Relaxed surfaces of CrSb4Ni15 (P21/m)

Miller indices refer to the conventional cell with roughly a = 10.3 Å, b = 4.2 Å, c = 11.4 Å, beta = 97.6°. A slab's termination, or an adsorbate's site, needn't be the most stable one. Unless it was free, the lattice is the bulk crystal's, which may come from another functional.

A (001) slab (4 Cr, 60 Ni and 16 Sb atoms), relaxed in r2SCAN:
80
Lattice="8.428 0 0 -0.0006 10.3322 0 0 0 24.0947" pbc="T T F"
Sb 1.048 4.579 7.066
Sb 5.262 4.579 7.066
Ni 1.05 1.991 7.42
Ni 5.264 1.991 7.42
Ni 1.029 7.199 7.427
Ni 5.243 7.199 7.427
Ni 1.052 9.616 7.473
Ni 5.266 9.616 7.473
Sb 3.157 0.684 7.665
Sb 7.371 0.684 7.665
Ni 3.157 3.332 7.971
Ni 7.371 3.332 7.971
Ni 3.152 5.949 7.95
Ni 7.366 5.949 7.95
Ni 3.161 8.38 7.998
Ni 7.375 8.38 7.998
Ni 1.049 3.248 9.45
Ni 5.263 3.248 9.45
Ni 1.05 5.887 9.446
Ni 5.264 5.887 9.446
Ni 1.046 0.66 9.516
Ni 5.26 0.66 9.516
Cr 1.055 8.417 9.533
Cr 5.269 8.417 9.533
Ni 3.155 1.915 10.092
Ni 7.369 1.915 10.092
Ni 3.158 7.178 10.146
Ni 7.372 7.178 10.146
Ni 3.158 9.75 10.099
Ni 7.372 9.75 10.099
Sb 3.157 4.595 10.18
Sb 7.371 4.595 10.18
Ni 1.054 7.064 11.632
Ni 5.268 7.064 11.632
Sb 1.051 1.903 11.722
Sb 5.265 1.903 11.722
Ni 1.052 4.512 11.688
Ni 5.266 4.512 11.688
Ni 1.054 9.675 11.685
Ni 5.268 9.675 11.685
Ni 3.159 0.657 12.41
Ni 7.373 0.657 12.41
Ni 3.161 5.821 12.406
Ni 7.375 5.821 12.406
Sb 3.163 8.43 12.373
Sb 7.377 8.43 12.373
Ni 3.159 3.269 12.462
Ni 7.373 3.269 12.462
Ni 1.055 3.154 13.948
Ni 5.269 3.154 13.948
Sb 1.057 5.737 13.914
Sb 5.271 5.737 13.914
Ni 1.056 0.582 13.995
Ni 5.27 0.582 13.995
Ni 1.058 8.417 14.003
Ni 5.272 8.417 14.003
Cr 3.158 1.916 14.561
Cr 7.372 1.916 14.561
Ni 3.164 4.445 14.649
Ni 7.378 4.445 14.649
Ni 3.164 7.085 14.645
Ni 7.378 7.085 14.645
Ni 3.168 9.672 14.579
Ni 7.382 9.672 14.579
Ni 1.053 1.952 16.096
Ni 5.267 1.952 16.096
Ni 1.062 4.383 16.145
Ni 5.276 4.383 16.145
Ni 1.057 7.001 16.124
Ni 5.271 7.001 16.124
Sb 1.056 9.648 16.429
Sb 5.27 9.648 16.429
Ni 3.161 0.716 16.622
Ni 7.375 0.716 16.622
Ni 3.184 3.134 16.668
Ni 7.398 3.134 16.668
Ni 3.163 8.341 16.675
Ni 7.377 8.341 16.675
Sb 3.165 5.753 17.029
Sb 7.379 5.753 17.029

A (001) slab with H added as an adsorbate (4 Cr, 1 H, 60 Ni and 16 Sb atoms, net moment 4.8 μB), relaxed in r2SCAN with the first 48 atoms held:
81
Lattice="8.428 0 0 -0.0006 10.3322 0 0 0 24.0947" pbc="T T F"
Sb 1.048 4.579 5.816
Sb 5.262 4.579 5.816
Ni 1.05 1.991 6.17
Ni 5.264 1.991 6.17
Ni 1.029 7.199 6.177
Ni 5.243 7.199 6.177
Ni 1.052 9.616 6.223
Ni 5.266 9.616 6.223
Sb 3.157 0.684 6.415
Sb 7.371 0.684 6.415
Ni 3.157 3.332 6.721
Ni 7.371 3.332 6.721
Ni 3.152 5.949 6.7
Ni 7.366 5.949 6.7
Ni 3.161 8.38 6.748
Ni 7.375 8.38 6.748
Ni 1.049 3.248 8.2
Ni 5.263 3.248 8.2
Ni 1.05 5.887 8.196
Ni 5.264 5.887 8.196
Ni 1.046 0.66 8.266
Ni 5.26 0.66 8.266
Cr 1.055 8.417 8.283
Cr 5.269 8.417 8.283
Ni 3.155 1.915 8.842
Ni 7.369 1.915 8.842
Ni 3.158 9.75 8.849
Ni 7.372 9.75 8.849
Sb 3.157 4.595 8.93
Sb 7.371 4.595 8.93
Ni 3.158 7.178 8.896
Ni 7.372 7.178 8.896
Ni 1.052 4.512 10.438
Ni 5.266 4.512 10.438
Ni 1.054 7.064 10.382
Ni 5.268 7.064 10.382
Ni 1.054 9.675 10.435
Ni 5.268 9.675 10.435
Sb 1.051 1.903 10.472
Sb 5.265 1.903 10.472
Sb 3.163 8.43 11.123
Sb 7.377 8.43 11.123
Ni 3.159 0.657 11.16
Ni 7.373 0.657 11.16
Ni 3.159 3.269 11.212
Ni 7.373 3.269 11.212
Ni 3.161 5.821 11.156
Ni 7.375 5.821 11.156
Ni 1.047 3.148 12.704
Ni 5.269 3.15 12.708
Sb 1.053 5.738 12.659
Sb 5.27 5.737 12.66
Ni 1.058 8.423 12.748
Ni 5.268 8.413 12.738
Ni 1.048 0.59 12.753
Ni 5.268 0.586 12.753
Cr 3.165 1.921 13.314
Cr 7.355 1.907 13.324
Ni 3.157 9.691 13.345
Ni 7.38 9.672 13.32
Ni 7.375 4.437 13.403
Ni 3.156 4.475 13.38
Ni 3.163 7.099 13.39
Ni 7.38 7.082 13.391
Ni 1.04 1.958 14.866
Ni 5.262 1.952 14.905
Ni 1.049 4.385 14.889
Ni 5.292 4.391 14.884
Ni 1.067 7.002 14.866
Ni 5.272 6.993 14.868
Sb 5.279 9.623 15.141
Sb 1.07 9.649 15.175
Ni 3.18 0.723 15.43
Ni 7.382 0.711 15.372
Ni 7.384 3.138 15.417
Ni 3.16 3.156 15.407
Ni 3.169 8.33 15.429
Ni 7.393 8.338 15.42
Sb 3.165 5.738 15.776
Sb 7.385 5.765 15.786
H 3.975 1.978 16.186

A (001) slab with H added as an adsorbate (4 Cr, 1 H, 60 Ni and 16 Sb atoms, net moment 5.1 μB), relaxed in r2SCAN with the first 48 atoms held:
81
Lattice="8.428 0 0 -0.0006 10.3322 0 0 0 24.0947" pbc="T T F"
Sb 1.048 4.579 5.816
Sb 5.262 4.579 5.816
Ni 1.05 1.991 6.17
Ni 5.264 1.991 6.17
Ni 1.029 7.199 6.177
Ni 5.243 7.199 6.177
Ni 1.052 9.616 6.223
Ni 5.266 9.616 6.223
Sb 3.157 0.684 6.415
Sb 7.371 0.684 6.415
Ni 3.157 3.332 6.721
Ni 7.371 3.332 6.721
Ni 3.152 5.949 6.7
Ni 7.366 5.949 6.7
Ni 3.161 8.38 6.748
Ni 7.375 8.38 6.748
Ni 1.049 3.248 8.2
Ni 5.263 3.248 8.2
Ni 1.05 5.887 8.196
Ni 5.264 5.887 8.196
Ni 1.046 0.66 8.266
Ni 5.26 0.66 8.266
Cr 1.055 8.417 8.283
Cr 5.269 8.417 8.283
Ni 3.155 1.915 8.842
Ni 7.369 1.915 8.842
Ni 3.158 9.75 8.849
Ni 7.372 9.75 8.849
Sb 3.157 4.595 8.93
Sb 7.371 4.595 8.93
Ni 3.158 7.178 8.896
Ni 7.372 7.178 8.896
Ni 1.052 4.512 10.438
Ni 5.266 4.512 10.438
Ni 1.054 7.064 10.382
Ni 5.268 7.064 10.382
Ni 1.054 9.675 10.435
Ni 5.268 9.675 10.435
Sb 1.051 1.903 10.472
Sb 5.265 1.903 10.472
Sb 3.163 8.43 11.123
Sb 7.377 8.43 11.123
Ni 3.159 0.657 11.16
Ni 7.373 0.657 11.16
Ni 3.159 3.269 11.212
Ni 7.373 3.269 11.212
Ni 3.161 5.821 11.156
Ni 7.375 5.821 11.156
Ni 1.06 3.153 12.706
Ni 5.266 3.151 12.703
Sb 1.054 5.74 12.66
Sb 5.269 5.74 12.659
Ni 1.051 8.421 12.745
Ni 5.273 8.422 12.745
Ni 1.056 0.586 12.756
Ni 5.268 0.59 12.756
Cr 3.16 1.909 13.319
Cr 7.376 1.923 13.317
Ni 3.161 9.673 13.319
Ni 3.161 4.439 13.401
Ni 7.375 4.465 13.389
Ni 3.161 7.082 13.39
Ni 7.376 7.099 13.392
Ni 7.376 9.698 13.355
Ni 1.069 1.964 14.869
Ni 5.252 1.958 14.866
Ni 1.07 4.394 14.886
Ni 5.252 4.391 14.885
Ni 1.047 7.001 14.869
Ni 5.274 7.001 14.868
Sb 1.049 9.64 15.165
Sb 5.272 9.64 15.166
Ni 3.159 0.714 15.369
Ni 7.375 0.729 15.44
Ni 3.161 3.141 15.414
Ni 7.376 3.148 15.42
Ni 3.16 8.341 15.416
Ni 7.374 8.327 15.43
Sb 7.374 5.733 15.78
Sb 3.162 5.768 15.785
H 7.422 1.957 16.473

A (001) slab with CO added as an adsorbate (1 C, 4 Cr, 60 Ni, 1 O and 16 Sb atoms, net moment 3.9 μB), relaxed in r2SCAN with the first 48 atoms held:
82
Lattice="8.428 0 0 -0.0006 10.3322 0 0 0 24.0947" pbc="T T F"
Sb 1.048 4.579 5.816
Sb 5.262 4.579 5.816
Ni 1.05 1.991 6.17
Ni 5.264 1.991 6.17
Ni 1.029 7.199 6.177
Ni 5.243 7.199 6.177
Ni 1.052 9.616 6.223
Ni 5.266 9.616 6.223
Sb 3.157 0.684 6.415
Sb 7.371 0.684 6.415
Ni 3.157 3.332 6.721
Ni 7.371 3.332 6.721
Ni 3.152 5.949 6.7
Ni 7.366 5.949 6.7
Ni 3.161 8.38 6.748
Ni 7.375 8.38 6.748
Ni 1.049 3.248 8.2
Ni 5.263 3.248 8.2
Ni 1.05 5.887 8.196
Ni 5.264 5.887 8.196
Ni 1.046 0.66 8.266
Ni 5.26 0.66 8.266
Cr 1.055 8.417 8.283
Cr 5.269 8.417 8.283
Ni 3.155 1.915 8.842
Ni 7.369 1.915 8.842
Ni 3.158 9.75 8.849
Ni 7.372 9.75 8.849
Sb 3.157 4.595 8.93
Sb 7.371 4.595 8.93
Ni 3.158 7.178 8.896
Ni 7.372 7.178 8.896
Ni 1.052 4.512 10.438
Ni 5.266 4.512 10.438
Ni 1.054 7.064 10.382
Ni 5.268 7.064 10.382
Ni 1.054 9.675 10.435
Ni 5.268 9.675 10.435
Sb 1.051 1.903 10.472
Sb 5.265 1.903 10.472
Sb 3.163 8.43 11.123
Sb 7.377 8.43 11.123
Ni 3.159 0.657 11.16
Ni 7.373 0.657 11.16
Ni 3.159 3.269 11.212
Ni 7.373 3.269 11.212
Ni 3.161 5.821 11.156
Ni 7.375 5.821 11.156
Ni 5.275 0.584 12.746
Ni 1.058 3.147 12.709
Ni 5.276 3.156 12.705
Sb 1.054 5.738 12.659
Sb 5.267 5.739 12.662
Ni 1.059 8.408 12.725
Ni 5.261 8.424 12.746
Ni 1.059 0.591 12.76
Cr 3.16 1.918 13.306
Cr 7.392 1.907 13.32
Ni 7.372 9.67 13.317
Ni 7.376 4.44 13.399
Ni 3.16 4.463 13.384
Ni 3.161 7.1 13.393
Ni 7.369 7.083 13.391
Ni 3.165 9.7 13.356
Ni 1.08 1.96 14.94
Ni 5.289 1.961 14.852
Ni 1.03 4.409 14.879
Ni 5.272 4.389 14.892
Ni 1.052 6.995 14.868
Ni 5.254 7.009 14.866
Sb 1.035 9.608 15.113
Sb 5.254 9.658 15.179
Ni 7.375 0.714 15.366
Ni 7.363 3.144 15.412
Ni 3.17 3.166 15.445
Ni 3.154 8.342 15.433
Ni 7.35 8.337 15.422
Ni 3.132 0.739 15.475
Sb 3.161 5.755 15.778
Sb 7.365 5.77 15.786
C 2.192 2.058 16.581
O 1.918 2.023 17.728

A (001) slab with CO added as an adsorbate (1 C, 4 Cr, 60 Ni, 1 O and 16 Sb atoms, net moment 5 μB), relaxed in r2SCAN with the first 48 atoms held:
82
Lattice="8.428 0 0 -0.0006 10.3322 0 0 0 24.0947" pbc="T T F"
Sb 1.048 4.579 5.816
Sb 5.262 4.579 5.816
Ni 1.05 1.991 6.17
Ni 5.264 1.991 6.17
Ni 1.029 7.199 6.177
Ni 5.243 7.199 6.177
Ni 1.052 9.616 6.223
Ni 5.266 9.616 6.223
Sb 3.157 0.684 6.415
Sb 7.371 0.684 6.415
Ni 3.157 3.332 6.721
Ni 7.371 3.332 6.721
Ni 3.152 5.949 6.7
Ni 7.366 5.949 6.7
Ni 3.161 8.38 6.748
Ni 7.375 8.38 6.748
Ni 1.049 3.248 8.2
Ni 5.263 3.248 8.2
Ni 1.05 5.887 8.196
Ni 5.264 5.887 8.196
Ni 1.046 0.66 8.266
Ni 5.26 0.66 8.266
Cr 1.055 8.417 8.283
Cr 5.269 8.417 8.283
Ni 3.155 1.915 8.842
Ni 7.369 1.915 8.842
Ni 3.158 9.75 8.849
Ni 7.372 9.75 8.849
Sb 3.157 4.595 8.93
Sb 7.371 4.595 8.93
Ni 3.158 7.178 8.896
Ni 7.372 7.178 8.896
Ni 1.052 4.512 10.438
Ni 5.266 4.512 10.438
Ni 1.054 7.064 10.382
Ni 5.268 7.064 10.382
Ni 1.054 9.675 10.435
Ni 5.268 9.675 10.435
Sb 1.051 1.903 10.472
Sb 5.265 1.903 10.472
Sb 3.163 8.43 11.123
Sb 7.377 8.43 11.123
Ni 3.159 0.657 11.16
Ni 7.373 0.657 11.16
Ni 3.159 3.269 11.212
Ni 7.373 3.269 11.212
Ni 3.161 5.821 11.156
Ni 7.375 5.821 11.156
Ni 1.055 0.583 12.748
Ni 5.27 0.586 12.749
Ni 1.061 3.161 12.696
Ni 5.266 3.159 12.694
Sb 1.051 5.741 12.662
Sb 5.274 5.742 12.662
Ni 1.045 8.421 12.744
Ni 5.28 8.422 12.744
Cr 3.162 1.91 13.317
Cr 7.377 1.925 13.304
Ni 3.162 9.668 13.316
Ni 3.163 4.442 13.401
Ni 7.376 4.443 13.408
Ni 3.162 7.08 13.39
Ni 7.377 7.097 13.401
Ni 7.376 9.708 13.37
Ni 1.08 1.96 14.833
Ni 5.245 1.956 14.834
Ni 1.07 4.394 14.884
Ni 5.255 4.39 14.882
Ni 1.047 7.003 14.873
Ni 5.278 7.003 14.872
Sb 1.054 9.642 15.163
Sb 5.27 9.642 15.162
Ni 3.161 0.711 15.365
Ni 3.162 3.141 15.415
Ni 3.162 8.339 15.415
Ni 7.376 8.337 15.439
Ni 7.378 0.744 15.497
Ni 7.377 3.159 15.489
Sb 7.376 5.741 15.789
Sb 3.163 5.766 15.785
C 7.407 1.999 16.892
O 7.432 1.931 18.056
